Relaxed point defects in AgCuIn2Te2Se2 (C2)

Each is one defect in a periodic cell, named by the atoms that it adds and removes. Nearby atoms may have rearranged, and its site needn't be the most stable one. Unless it was free, the lattice is the bulk crystal's, which may come from another functional.

Ag in place of one In atom (Ag7Cu6In11Se12Te12, charge -2), loosely relaxed in r2SCAN+rVV10:
48
Lattice="-4.281 6.1016 8.742 -4.281 -6.1016 8.742 8.6203 0 8.6928" pbc="T T T"
Ag -0.007 -0.024 0.066
In 0.026 0.008 4.275
Ag 4.261 -0.02 4.409
Cu -2.08 -2.777 6.472
Se -0.047 -1.427 6.499
In -2.14 3.22 6.537
Te -2.184 -4.326 8.517
Te 2.124 1.753 8.522
Ag -0.011 -0.013 8.751
In 4.273 -0.009 8.812
Te -2.108 1.741 8.9
In -2.154 -2.867 10.887
Cu 2.176 -2.729 10.884
Se 0.108 -1.472 10.949
Se 4.212 -1.492 10.887
Se -4.361 -1.428 10.884
In 2.227 3.238 10.874
Cu -2.055 3.374 10.909
Se -0.005 4.662 10.891
Se -4.088 4.621 10.952
Te 2.127 -4.383 12.886
Te -2.192 1.735 12.902
Te 6.425 1.713 12.882
Ag 4.244 -0.05 13.066
In 0.018 0.061 13.086
Ag -4.358 -0.029 13.162
Te -6.371 1.786 13.201
Te 2.208 1.776 13.242
Te -2.096 -4.331 13.259
In 2.216 -2.885 15.237
Se -0.025 -1.454 15.229
Se 4.247 4.641 15.238
Cu -2.066 -2.743 15.269
Se -4.147 -1.491 15.348
Se 4.473 -1.487 15.288
In -2.113 3.232 15.258
Cu 2.208 3.317 15.289
Se 0.142 4.628 15.344
Te 2.103 1.767 17.292
In 4.232 0.089 17.398
Ag 0.041 -0.015 17.474
In -4.293 0.053 17.472
Te 2.208 -4.373 17.6
Te -2.082 1.738 17.622
Cu 2.236 -2.767 19.62
Ag 2.226 3.298 19.581
Se 0.181 -1.458 19.692
In 0.133 0.095 21.854

Ag in place of one In atom (Ag7Cu6In11Se12Te12, charge -1, atomic moments summing to 0.8 μB), relaxed in r2SCAN+rVV10:
48
Lattice="-4.281 6.1016 8.742 -4.281 -6.1016 8.742 8.6203 0 8.6928" pbc="T T T"
Ag 0.011 -0.014 0.046
In 0.012 -0.001 4.27
Ag 4.268 -0.014 4.408
Cu -2.088 -2.775 6.479
Se -0.053 -1.438 6.487
In -2.133 3.217 6.536
Te -2.168 -4.328 8.52
Te 2.109 1.752 8.532
Ag -0.016 -0.022 8.738
In 4.273 -0.001 8.79
Te -2.109 1.736 8.9
In -2.154 -2.864 10.896
Cu 2.178 -2.727 10.879
Se 0.108 -1.468 10.947
Se 4.208 -1.487 10.875
Se -4.366 -1.429 10.891
In 2.224 3.245 10.886
Cu -2.058 3.368 10.905
Se -4.085 4.62 10.922
Se -0.015 4.658 10.901
Te 2.123 -4.375 12.883
Te -2.197 1.733 12.9
Te 6.422 1.714 12.876
Ag 4.258 -0.059 13.066
In 0.008 0.061 13.087
Ag -4.359 -0.028 13.163
Te -6.365 1.793 13.191
Te -2.099 -4.341 13.264
Te 2.217 1.763 13.256
In 2.207 -2.898 15.246
Se -0.028 -1.448 15.24
Se 4.249 4.642 15.229
Cu -2.061 -2.75 15.276
Se -4.141 -1.489 15.346
Se 4.463 -1.487 15.285
In -2.109 3.228 15.252
Cu 2.22 3.305 15.307
Se 0.147 4.624 15.334
Te 2.104 1.78 17.321
In 4.243 0.078 17.408
In -4.285 0.041 17.479
Ag 0.038 -0.012 17.469
Te 2.214 -4.379 17.609
Te -2.077 1.746 17.623
Cu 2.233 -2.765 19.618
Ag 2.223 3.341 19.596
Se 0.18 -1.45 19.684
In 0.12 0.098 21.848

Cu in place of one Se atom (Ag6Cu7In12Se11Te12, charge +1), loosely relaxed in r2SCAN+rVV10:
48
Lattice="-4.281 6.1016 8.742 -4.281 -6.1016 8.742 8.6203 0 8.6928" pbc="T T T"
Ag -0.007 0.054 0.143
Ag 4.326 -0.019 4.425
In 0.109 0.093 4.374
Cu -2.003 -2.883 6.459
Se -0.039 -1.457 6.493
In -2.089 3.246 6.639
Te 2.133 1.781 8.497
Te -2.19 -4.255 8.619
Ag 0.069 -0.06 8.755
In 4.338 0.089 8.79
In -4.127 -0.231 9.022
Te -2.053 1.668 8.954
Cu 2.211 -2.738 10.933
In -2.316 -2.555 10.927
In 2.075 3.189 10.876
Se -0.113 4.637 10.928
Se 0.168 -1.442 10.984
Se 4.266 -1.424 10.956
Cu -2.109 3.238 11.009
Se -4.13 4.615 11.011
Ag -4.367 -0.693 11.856
Te -2.314 1.52 12.929
Te 6.517 1.819 12.921
Te 2.181 -4.331 12.964
In 0.036 0.06 13.113
Te -2.025 -4.243 13.202
Ag 4.396 0.026 13.217
Te -6.092 1.449 13.174
Te 2.255 1.761 13.264
Cu -2.184 -2.679 15.248
Se -4.21 -1.342 15.243
In -2.144 3.146 15.241
Cu 2.198 3.463 15.178
In 2.229 -2.801 15.295
Se -0.045 -1.439 15.272
Se 4.572 -1.518 15.358
Se 0.106 4.624 15.377
Se 4.272 4.661 15.366
Te 2.281 1.725 17.272
Ag 0.004 0.06 17.45
In -4.327 0.053 17.495
Te 2.262 -4.238 17.699
Te -2.102 1.755 17.666
Cu 2.17 -0.241 18.966
Cu 2.199 -2.632 19.73
In 2.215 3.24 19.672
Se 0.123 -1.406 19.788
In 0.084 0.093 21.99

Cu in place of one Se atom (Ag6Cu7In12Se11Te12, charge -1), loosely relaxed in r2SCAN+rVV10:
48
Lattice="-4.281 6.1016 8.742 -4.281 -6.1016 8.742 8.6203 0 8.6928" pbc="T T T"
Te -1.926 2.096 3.982
In 0.127 0.113 4.332
Cu -2.179 -2.854 6.486
Se -0.14 -1.426 6.462
In -2.141 3.157 6.638
Te 2.06 1.731 8.552
In 4.257 0.015 8.68
Ag -4.121 -5.998 8.831
Te -2.19 -4.04 8.8
Ag -0.102 -0.005 8.778
Te -2.378 1.482 8.865
Cu -2.194 3.225 10.73
Se -0.195 4.611 10.82
Cu 2.295 -2.719 10.868
Se 4.321 -1.385 10.916
In 2.045 3.243 10.882
Se 0.251 -1.428 11.008
Se -4.157 4.646 10.955
Cu -4.788 -2.117 11.196
In -2.253 -2.416 11.38
Te 2.211 -4.403 12.822
Ag -3.858 -0.408 12.907
Te -2.086 1.732 12.859
In 0.184 0.116 13.103
Ag 4.561 0.175 13.066
Ag 0.146 5.946 13.063
Te -6.097 1.553 13.249
Te 2.366 1.838 13.278
Te -1.876 -4.451 13.384
In 2.266 -2.788 15.088
Se -0.026 -1.439 15.217
Se 4.489 -1.401 15.235
In -2.191 3.254 15.211
Cu -2.137 -2.723 15.295
Cu 2.26 3.428 15.288
Se 0.121 4.574 15.314
Se 4.312 4.711 15.292
Se -4.214 -1.429 15.395
Ag 0.049 0.151 17.335
Te 2.216 1.805 17.26
Te 2.213 -4.405 17.406
In -4.424 0.187 17.519
Te -2.123 1.795 17.58
In 3.871 -0.5 17.865
Cu 1.635 -2.8 19.218
Se -0.094 -1.299 19.594
In 2.224 3.195 19.641
In 0.166 0.068 21.863

Cu in place of one Se atom (Ag6Cu7In12Se11Te12, charge -3), loosely relaxed in r2SCAN+rVV10:
48
Lattice="-4.281 6.1016 8.742 -4.281 -6.1016 8.742 8.6203 0 8.6928" pbc="T T T"
In 0.007 0.159 4.272
Cu -2.203 -2.842 6.526
Se -0.223 -1.348 6.455
In -1.817 3.165 6.791
Te 2.035 1.709 8.545
In 4.277 0.028 8.719
Te -2.157 -4.151 8.772
Ag -0.229 0.115 8.818
Te -2.666 1.288 8.994
Cu -2.193 3.19 10.611
Se -0.218 4.627 10.698
Cu 2.309 -2.641 10.929
In 2 3.215 10.893
Se -4.19 4.633 10.925
Se 0.246 -1.396 11.024
Se 4.326 -1.319 10.995
In -2.189 -2.53 11.304
Cu -4.751 -2.391 11.387
Ag -3.727 -0.354 12.541
Te 6.588 2.041 12.601
Te 2.203 -4.391 12.807
Te -2.072 1.874 12.857
Ag 0.206 5.867 13.02
In 0.093 0.128 13.146
Te -6.133 1.572 13.245
Te -1.889 -4.542 13.345
Ag 4.61 0.095 13.296
Te 2.348 1.774 13.269
In 2.291 -2.837 15.12
Se -3.848 -1.133 15.136
Se 0.005 -1.491 15.212
In -2.242 3.375 15.223
Se 4.29 4.626 15.249
Cu -2.103 -2.78 15.251
Cu 2.243 3.376 15.288
Se 0.138 4.586 15.338
Se 4.446 -1.421 15.449
Ag -0.036 0.111 17.313
Te 2.173 1.758 17.29
In -4.261 0.18 17.354
Te 2.21 -4.376 17.464
Ag -8.437 0.042 17.466
Te -2.087 1.94 17.61
In 3.77 -0.557 18.224
Cu 1.8 -2.396 19.012
Se -0.165 -1.311 19.607
In 2.184 3.207 19.64
In 0.134 0.039 21.91

Cu in place of one Te atom (Ag6Cu7In12Se12Te11, charge +1), relaxed in r2SCAN+rVV10:
48
Lattice="-4.281 6.1016 8.742 -4.281 -6.1016 8.742 8.6203 0 8.6928" pbc="T T T"
In -0.593 0.125 4.339
Ag 4.092 -0.008 4.432
In -2.142 3.077 6.238
Se -0.134 -1.41 6.502
Cu -2.103 -2.791 6.578
Te 2.106 1.706 8.512
Te -2.188 -4.405 8.566
Ag -0.084 -0.027 8.787
In 4.305 0.026 8.759
In -4.256 0.086 8.757
Te -2.109 1.854 8.805
Ag -4.248 5.957 8.809
In -2.098 -2.935 10.945
In 2.16 3.135 10.899
Cu -2.115 3.404 10.906
Se -0.014 4.644 10.909
Cu 2.234 -2.785 10.953
Se 0.147 -1.496 10.973
Se -4.296 -1.394 10.96
Se 4.278 -1.423 10.968
Se -4.235 4.587 11.021
Cu 6.392 2.117 12.468
Te -2.056 1.751 12.907
Te 2.011 -4.368 12.974
In 0.14 0.02 13.127
Ag 4.903 0.116 13.113
Te -2.395 -4.474 13.231
Te 2.484 1.624 13.245
Ag -4.215 0.057 13.259
Te -6.395 1.722 13.287
Cu -2.093 -2.836 15.187
In -2.132 3.31 15.243
Cu 2.264 3.313 15.188
Se 4.288 4.609 15.227
In 2.223 -2.835 15.32
Se -4.159 -1.557 15.311
Se -0.073 -1.502 15.261
Se 4.51 -1.429 15.284
Se 0.198 4.618 15.347
Te 2.099 1.7 17.215
In -4.266 -0.008 17.449
Ag -0.027 -0.059 17.5
Te -2.089 1.771 17.617
Te 2.298 -4.409 17.729
Cu 2.229 -2.423 19.338
In 2.172 3.152 19.583
Se 0.111 -1.479 19.749
In -0.024 0.091 21.888

Cu in place of one Te atom (Ag6Cu7In12Se12Te11, charge -1), loosely relaxed in r2SCAN+rVV10:
48
Lattice="-4.281 6.1016 8.742 -4.281 -6.1016 8.742 8.6203 0 8.6928" pbc="T T T"
In -0.729 -0.119 4.329
Ag 4.032 0.047 4.448
In -2.144 3.272 5.629
Cu -2.053 -2.81 6.615
Se -0.053 -1.457 6.564
Te -2.045 1.959 8.417
Te 2.148 1.704 8.534
Te -2.227 -4.424 8.614
In -4.106 0.179 8.693
Ag -0.12 0.034 8.817
In 4.33 -0.01 8.849
Ag -4.339 5.946 8.857
Cu -2.002 3.248 10.685
Se -4.253 -1.241 10.916
In 2.2 3.188 10.911
Se -0.014 4.641 10.931
In -2.171 -2.924 10.989
Cu 2.156 -2.802 11.042
Se 4.253 -1.557 10.97
Se 0.091 -1.495 10.976
Se -4.127 4.433 10.999
Cu 6.451 1.848 12.164
Te -1.966 1.792 12.877
Ag 4.991 -0.057 13.143
In 0.181 0.012 13.139
Te -2.533 -4.506 13.235
Te 1.955 -4.298 13.154
Te 2.551 1.586 13.21
Ag -4.146 0.136 13.271
Te -6.413 1.716 13.295
Cu -2.157 -2.856 15.178
Cu 2.257 3.289 15.157
Se 4.247 4.655 15.237
Se -4.133 -1.48 15.322
Se -0.096 -1.542 15.257
Se 4.49 -1.5 15.34
In -2.089 3.285 15.275
Se 0.214 4.645 15.37
In 2.207 -2.849 15.59
Te 2.138 1.659 17.179
Ag -0.077 0.014 17.383
In -4.277 -0.009 17.461
Te -2.131 1.792 17.67
Te 2.265 -4.379 18.125
In 2.23 3.11 19.55
Cu 2.208 -2.209 19.659
Se 0.02 -1.283 19.702
In -0.11 0.139 21.937

Cu in place of one Te atom (Ag6Cu7In12Se12Te11, charge -3), relaxed in r2SCAN+rVV10:
48
Lattice="-4.281 6.1016 8.742 -4.281 -6.1016 8.742 8.6203 0 8.6928" pbc="T T T"
In -0.786 -0.173 4.398
Ag 4.054 0.095 4.424
In -2.218 3.299 5.776
Cu -2.071 -2.761 6.602
Se 0.007 -1.504 6.579
Te 2.256 1.737 8.509
Te -2.088 1.919 8.473
Te -2.237 -4.41 8.616
In -4.146 0.08 8.637
Ag -0.026 0.121 8.731
In 4.567 0.134 8.846
Ag 8.429 -0.059 8.867
Cu 2.175 -2.701 10.72
Cu -1.996 3.263 10.659
Se 0.091 -1.451 10.884
Se 4.262 -1.52 10.904
In 2.267 3.221 10.887
Se 0.004 4.627 10.898
In -2.17 -2.902 11
Se -4.222 -1.193 10.972
Se -4.144 4.434 11.027
Cu 6.4 1.794 12.449
Te 1.902 -4.277 12.698
Te -1.967 1.775 12.782
In 0.186 -0.003 13.111
Te -2.561 -4.506 13.229
Te 2.565 1.599 13.186
Ag 4.914 -0.195 13.252
Ag -4.165 0.178 13.344
Te -6.458 1.725 13.291
Cu -2.143 -2.814 15.132
Se -0.08 -1.564 15.144
Cu 2.269 3.306 15.141
In -2.016 3.28 15.157
Se 4.194 4.775 15.255
Se 4.392 -1.637 15.39
Se -4.168 -1.487 15.35
Se 0.25 4.701 15.352
In 2.035 -3.44 15.584
Te 2.145 1.665 17.174
Ag -0.028 -0.083 17.301
In -4.273 0.029 17.462
Te -2.067 1.76 17.501
Te 2.318 -4.321 18.656
In 2.214 3.122 19.544
Se 0.098 -1.264 19.702
Cu 2.275 -2.155 20.142
In -0.227 0.205 21.878

Cu in place of one In atom (Ag6Cu7In11Se12Te12, charge -2), relaxed in r2SCAN+rVV10:
48
Lattice="-4.281 6.1016 8.742 -4.281 -6.1016 8.742 8.6203 0 8.6928" pbc="T T T"
In -0.026 0.044 4.349
Ag 4.27 -0.034 4.389
Cu -2.184 -2.698 6.514
Se -0.078 -1.439 6.526
In -2.095 3.152 6.638
Te -2.187 -4.323 8.543
Te 2.095 1.73 8.528
In 4.316 0.05 8.703
Ag 8.594 -0.017 8.726
Ag -0.104 0.045 8.785
Te -2.304 1.618 8.889
Se -4.382 -1.308 10.75
Cu -2.102 3.276 10.814
In -2.25 -2.767 10.893
Cu 2.202 -2.759 10.884
Se 4.258 -1.457 10.855
In 2.187 3.226 10.888
Se -0.06 4.635 10.877
Se 0.123 -1.488 10.952
Se -4.155 4.605 10.968
Te 2.127 -4.358 12.915
Te -2.192 1.735 12.897
Te 6.417 1.767 12.882
Ag -4.338 -0.089 13.073
Ag 4.322 -0.09 13.149
In 0.015 0.039 13.091
Te -2.098 -4.349 13.225
Te 2.232 1.735 13.249
Te -6.38 1.77 13.262
In 2.315 -2.787 15.247
Se -0.017 -1.466 15.244
In -2.121 3.241 15.244
Se 4.277 4.625 15.227
Cu -2.078 -2.76 15.261
Se -4.144 -1.463 15.328
Cu 2.24 3.281 15.328
Se 0.171 4.597 15.322
Se 4.458 -1.346 15.433
Te 2.311 1.6 17.252
Cu 4.3 -0.002 17.429
Ag 0.078 0.042 17.472
In -4.296 0.056 17.472
Te 2.218 -4.33 17.603
Te -2.07 1.742 17.606
In 2.198 3.152 19.502
Cu 2.292 -2.702 19.629
Se 0.164 -1.474 19.671
In 0.057 0.043 21.831

Cu in place of one In atom (Ag6Cu7In11Se12Te12, charge -1, atomic moments summing to 0.8 μB), relaxed in r2SCAN+rVV10:
48
Lattice="-4.281 6.1016 8.742 -4.281 -6.1016 8.742 8.6203 0 8.6928" pbc="T T T"
Ag 4.273 -0.035 4.381
In -0.017 0.053 4.355
Cu -2.171 -2.7 6.506
Se -0.072 -1.439 6.524
In -2.132 3.169 6.605
Te -2.183 -4.329 8.531
Te 2.068 1.735 8.524
In 4.301 0.048 8.697
Ag 8.587 -0.005 8.726
Ag -0.124 0.048 8.773
Te -2.335 1.63 8.903
Se 4.254 -1.463 10.848
Se -4.363 -1.324 10.77
Cu -2.118 3.275 10.841
In -2.227 -2.796 10.883
Cu 2.198 -2.762 10.884
Se 0.121 -1.482 10.941
In 2.179 3.225 10.894
Se -0.086 4.618 10.875
Se -4.164 4.62 10.967
Te 2.121 -4.349 12.919
Te -2.196 1.721 12.917
Te 6.419 1.767 12.869
Ag -4.33 -0.096 13.09
Ag 4.328 -0.09 13.135
In 0.018 0.036 13.086
Te -2.086 -4.341 13.23
Te 2.239 1.729 13.248
Te -6.375 1.76 13.264
Se 4.257 4.642 15.227
In 2.317 -2.79 15.254
Cu -2.074 -2.747 15.266
Se -4.162 -1.484 15.34
Se -0.011 -1.458 15.252
In -2.118 3.24 15.256
Cu 2.239 3.282 15.321
Se 0.171 4.598 15.317
Se 4.476 -1.348 15.418
Te 2.37 1.615 17.247
Cu 4.31 -0.04 17.441
Ag 0.114 0.044 17.462
In -4.294 0.054 17.476
Te 2.208 -4.324 17.606
Te -2.044 1.728 17.614
In 2.198 3.166 19.526
Cu 2.283 -2.69 19.624
Se 0.16 -1.46 19.659
In 0.049 0.053 21.825

In in place of one Se atom (Ag6Cu6In13Se11Te12, charge +1), relaxed in r2SCAN+rVV10:
48
Lattice="-4.281 6.1016 8.742 -4.281 -6.1016 8.742 8.6203 0 8.6928" pbc="T T T"
In 0.093 0.048 4.34
Cu -2.164 -2.785 6.502
Se -0.121 -1.453 6.477
In -2.205 3.231 6.624
Te 2.066 1.736 8.538
Te -2.191 -4.181 8.659
Ag -0.047 -0.036 8.739
In 4.275 0.08 8.715
Ag -4.224 -6.02 8.819
Te -2.242 1.587 8.87
Cu -2.191 3.261 10.788
Se -0.18 4.606 10.823
Cu 2.266 -2.73 10.851
Se 4.264 -1.377 10.888
In 2.055 3.237 10.854
Se -4.166 4.646 10.937
Se 0.23 -1.441 10.958
In -4.632 -1.602 11.14
In -2.051 -2.795 11.196
Te 2.126 -4.344 12.846
Te -2.139 1.732 12.864
Te 6.543 1.867 12.856
Ag 0.153 5.934 13.04
In 0.102 0.076 13.08
Ag 4.367 0.103 13.063
Te -6.337 1.716 13.205
Te 2.258 1.836 13.244
Te -1.915 -4.506 13.392
Ag -4.206 0.059 13.445
In 2.206 -2.803 15.154
Se -0.049 -1.425 15.225
Se 4.465 -1.414 15.211
In -2.16 3.251 15.24
Cu 2.201 3.523 15.159
Cu -2.071 -2.762 15.271
Se 0.091 4.667 15.321
Se 4.258 4.75 15.268
Se -4.176 -1.544 15.428
Te 2.034 1.932 17.143
Ag 0.023 0.066 17.39
Te 2.238 -4.302 17.541
In 3.996 0.002 17.455
In -4.354 0.127 17.508
Te -2.112 1.77 17.594
Cu 1.69 -2.901 19.55
Se -0.037 -1.345 19.621
In 2.193 3.282 19.554
In 0.026 0.083 21.836

In in place of one Se atom (Ag6Cu6In13Se11Te12, charge +3), loosely relaxed in r2SCAN+rVV10:
48
Lattice="-4.281 6.1016 8.742 -4.281 -6.1016 8.742 8.6203 0 8.6928" pbc="T T T"
Ag -0.009 0.05 0.108
In 0.028 0.034 4.273
Ag 4.221 0.019 4.344
Se -0.034 -1.463 6.418
Cu -2.035 -2.762 6.488
In -2.199 3.238 6.601
Te -2.169 -4.313 8.527
Te 2.107 1.74 8.487
Ag 0.01 -0.048 8.601
In 4.311 0.076 8.719
Te -2.067 1.678 8.925
In 2.006 3.173 10.843
In -1.321 -3.259 10.929
Cu 2.261 -2.743 10.854
Se 4.268 -1.417 10.862
Se 0.333 -1.304 10.901
Cu -2.115 3.313 10.873
Se -4.143 4.603 10.925
Se -0.14 4.671 10.875
In -5.377 -0.969 11.202
Te 2.064 -4.308 12.884
Te -2.172 1.716 12.881
Te 6.417 1.725 12.952
Ag 4.267 -0.044 13.122
In 0.051 0.071 13.139
Te 2.239 1.784 13.233
Te -2.13 -4.269 13.304
Ag -4.3 0.192 13.542
Cu 2.182 3.476 15.148
In 2.176 -2.845 15.235
In -2.082 3.232 15.247
Cu -1.996 -2.688 15.324
Se -4.151 -1.581 15.346
Se 4.509 -1.534 15.269
Se -0.011 -1.391 15.285
Se 0.126 4.694 15.293
Se 4.239 4.712 15.316
Te 2.081 1.825 17.132
In 4.282 0.15 17.241
In -4.273 0.013 17.423
Ag 0.032 0.051 17.496
Te 2.248 -4.291 17.631
Te -2.102 1.751 17.605
In 2.2 3.298 19.506
Cu 1.618 -3.007 19.687
Se -0.055 -1.383 19.679
In -0.109 0.046 21.895
Te 2.147 1.729 21.86

In in place of one Se atom (Ag6Cu6In13Se11Te12, charge -1), relaxed in r2SCAN+rVV10:
48
Lattice="-4.281 6.1016 8.742 -4.281 -6.1016 8.742 8.6203 0 8.6928" pbc="T T T"
In 0.101 0.11 4.341
Ag 4.173 -0.035 4.401
Cu -2.143 -2.734 6.5
Se -0.073 -1.424 6.476
In -2.148 3.228 6.602
Te 2.115 1.749 8.443
Te -2.189 -4.205 8.603
Ag -0.045 0.034 8.743
In 4.289 0.05 8.706
Ag -4.236 -6.047 8.79
Te -2.234 1.642 8.857
In -2.218 -2.296 10.828
Se 4.29 -1.472 10.828
In 2.047 3.235 10.798
Cu -2.141 3.279 10.813
Cu 2.29 -2.82 10.858
Se 0.352 -1.419 10.915
Se -0.159 4.646 10.907
Se -4.126 4.661 10.95
In -4.895 -1.436 11.534
Te 2.079 -4.41 12.862
Te -2.153 1.707 12.87
Ag 4.173 -0.049 13.032
In 0.111 0.053 13.043
Te 6.371 1.652 12.974
Te -2.051 -4.258 13.078
Te -6.381 1.812 13.195
Te 2.226 1.855 13.207
Ag -4.252 0.171 13.671
In 2.205 -2.868 15.181
Cu -2 -2.795 15.158
Se 4.415 -1.478 15.186
Se -0.009 -1.421 15.212
In -2.141 3.237 15.239
Cu 2.232 3.467 15.195
Se 4.285 4.736 15.219
Se 0.118 4.639 15.31
Se -4.11 -1.554 15.536
Te 2.256 1.824 17.132
Ag 0.148 0.109 17.391
Te 2.226 -4.322 17.599
In 4.206 -0.3 17.621
In -4.374 0.13 17.557
Te -2.067 1.714 17.574
In 2.261 3.249 19.475
Se -0.027 -1.391 19.597
Cu 1.683 -3 19.684
In 0.049 0.083 21.791

In in place of one Te atom (Ag6Cu6In13Se12Te11, charge +1), relaxed in r2SCAN+rVV10:
48
Lattice="-4.281 6.1016 8.742 -4.281 -6.1016 8.742 8.6203 0 8.6928" pbc="T T T"
Ag 0.034 -0.017 0.196
In -0.323 -0.139 4.227
Ag 4.108 0.023 4.393
In -2.237 3.415 6.328
Se -0.016 -1.451 6.509
Cu -2.031 -2.754 6.559
Te 2.107 1.746 8.5
Te -2.172 -4.343 8.571
In 4.277 0.03 8.717
Te -2.031 1.78 8.674
Ag -0.01 -0.066 8.771
In -4.225 0.097 8.755
Cu -1.948 3.22 10.814
In 2.185 3.225 10.847
Cu 2.249 -2.767 10.946
Se 4.317 -1.511 10.853
Se -4.326 -1.404 10.942
Se -4.049 4.419 10.913
Se -0.019 4.656 10.906
In -2.091 -2.905 10.956
Se 0.171 -1.489 10.961
In 6.25 1.81 12.655
Te -2.053 1.714 12.891
Te 2 -4.325 12.98
Ag 4.254 -0.187 13.081
In 0.127 0.012 13.117
Ag -4.229 0.038 13.205
Te 2.375 1.769 13.245
Te -2.36 -4.415 13.265
Te -6.378 1.748 13.287
Cu -2.111 -2.76 15.2
Se -0.058 -1.49 15.265
Se 4.506 -1.49 15.323
In -2.089 3.226 15.256
Cu 2.237 3.379 15.261
Se 0.165 4.639 15.31
Se 4.157 4.81 15.32
In 2.213 -2.856 15.358
Se -4.147 -1.452 15.352
Te 2.13 1.686 17.196
Ag -0.007 -0.04 17.471
In -4.266 0.054 17.49
Te -2.061 1.757 17.645
Te 2.248 -4.393 17.779
Cu 2.177 -2.475 19.443
In 2.28 3.126 19.556
Se 0.099 -1.385 19.743
In -0.039 0.155 21.892

In in place of one Te atom (Ag6Cu6In13Se12Te11, charge +3), loosely relaxed in r2SCAN+rVV10:
48
Lattice="-4.281 6.1016 8.742 -4.281 -6.1016 8.742 8.6203 0 8.6928" pbc="T T T"
In 0.715 -0.462 4.311
Ag 3.826 0.093 4.43
Cu -2.113 -2.709 6.463
Se 0.021 -1.57 6.523
In -2.145 3.306 6.57
Te -2.165 -4.264 8.497
Te 2.052 1.767 8.53
Ag 0.016 -0.11 8.728
In 4.232 0.066 8.691
Ag -4.203 -6.052 8.756
Te -2.039 1.7 8.838
In -2.138 -2.821 10.845
Se -4.173 4.561 10.818
Se 0.165 -1.501 10.944
Se 4.236 -1.452 10.853
Se -4.372 -1.356 10.908
In 2.031 3.243 10.867
Cu -2.114 3.29 10.878
Se -0.151 4.707 10.937
Cu 2.233 -2.799 11.017
In 5.711 2.121 12.525
Te -2.104 1.727 12.921
Te 1.914 -4.412 12.989
Ag 4.118 -0.115 13.045
In 0.052 -0.017 13.085
Ag -4.263 0.062 13.171
Te -2.445 -4.102 13.313
Te -6.418 1.743 13.274
Te 2.226 1.815 13.264
In 2.196 -2.852 15.295
Se -4.19 -1.392 15.339
Se -0.033 -1.432 15.284
Se 4.462 -1.429 15.267
Cu 2.197 3.431 15.26
Se 0.111 4.67 15.286
Se 4.227 4.696 15.264
Cu -2.114 -2.594 15.424
In -2.015 3.078 15.385
Te 2.085 1.774 17.216
In 4.298 0.12 17.408
In -4.316 0.088 17.523
Ag 0.079 -0.086 17.553
Te 2.241 -4.422 17.684
Te -2.027 1.664 17.764
Cu 2.184 -2.444 19.259
In 2.164 3.176 19.607
Se 0.064 -1.489 19.806
In -0.065 0.151 21.895

In in place of one Te atom (Ag6Cu6In13Se12Te11, charge -1), relaxed in r2SCAN+rVV10:
48
Lattice="-4.281 6.1016 8.742 -4.281 -6.1016 8.742 8.6203 0 8.6928" pbc="T T T"
Ag -0.069 -0.109 0.181
In -0.677 0.017 4.531
Ag 4.064 0.115 4.455
In -2.038 3.106 6.193
Cu -2.039 -2.793 6.629
Se -0.022 -1.48 6.645
Te 2.117 1.763 8.53
Te -2.234 -4.39 8.626
In 4.325 0.081 8.708
Ag -0.063 0.023 8.828
In -4.207 0.114 8.781
Te -2.081 1.861 8.827
Se 4.289 -1.519 10.801
Cu 2.194 -2.747 10.871
Se -4.394 -1.396 10.95
In 2.156 3.277 10.869
Cu -2.071 3.373 10.887
In -2.162 -2.902 10.988
Se 0.12 -1.493 10.979
Se -0.053 4.708 10.954
Se -4.144 4.596 11.105
In 5.916 1.89 12.363
Te 2.044 -4.352 12.875
Te -2.118 1.76 12.904
Ag 4.175 -0.219 13.045
In 0.054 0.045 13.103
Ag -4.275 0.04 13.245
Te -2.447 -4.417 13.277
Te -6.419 1.758 13.309
Te 2.3 1.779 13.262
Cu -2.077 -2.776 15.204
In 2.26 -2.833 15.188
Se -0.019 -1.485 15.226
Se 4.541 -1.441 15.318
In -2.103 3.248 15.271
Cu 2.248 3.415 15.28
Se 0.163 4.654 15.314
Se 4.273 4.685 15.328
Se -4.084 -1.444 15.395
Te 2.149 1.722 17.232
Ag -0.002 0.005 17.396
In -4.28 0.055 17.496
Te 2.262 -4.303 17.553
Te -2.078 1.756 17.621
Cu 2.11 -2.443 19.287
In 2.297 3.188 19.597
Se 0.045 -1.3 19.688
In -0.033 0.076 21.961

In in place of one Te atom (Ag6Cu6In13Se12Te11, charge +2, atomic moments summing to 0.7 μB), loosely relaxed in r2SCAN+rVV10:
48
Lattice="-4.281 6.1016 8.742 -4.281 -6.1016 8.742 8.6203 0 8.6928" pbc="T T T"
In 0.737 -0.469 4.31
Ag 3.811 0.12 4.443
In -2.124 3.209 6.37
Cu -2.1 -2.72 6.468
Se 0.013 -1.549 6.533
Te -2.154 -4.268 8.515
Te 2.059 1.785 8.545
Ag -0.012 -0.065 8.737
In 4.24 0.074 8.706
Ag -4.227 -6.018 8.772
Te -2.051 1.755 8.81
Se 4.213 -1.481 10.839
Se -4.192 4.569 10.822
In -2.146 -2.801 10.853
Se 0.154 -1.476 10.949
Se -4.386 -1.353 10.918
In 2.062 3.246 10.904
Cu -2.121 3.305 10.868
Cu 2.187 -2.806 10.966
Se -0.138 4.706 10.967
In 5.877 1.926 12.435
Te -2.142 1.735 12.914
Te 1.921 -4.411 12.956
Ag 4.101 -0.144 13.047
In 0.051 0.04 13.081
Ag -4.293 0.039 13.209
Te -2.467 -4.075 13.326
Te -6.444 1.728 13.283
Te 2.24 1.825 13.304
In 2.215 -2.836 15.238
Se -0.002 -1.402 15.267
Se 4.483 -1.423 15.279
Cu 2.173 3.462 15.304
Se 0.083 4.677 15.293
Se 4.232 4.68 15.325
Cu -2.071 -2.565 15.439
Se -4.169 -1.407 15.38
In -2.038 3.073 15.371
Te 2.088 1.763 17.233
In 4.332 0.14 17.423
In -4.316 0.059 17.529
Te 2.226 -4.374 17.612
Ag 0.08 -0.101 17.578
Te -2.037 1.65 17.738
Cu 2.17 -2.442 19.236
In 2.148 3.168 19.621
Se 0.079 -1.487 19.832
In -0.09 0.103 21.964
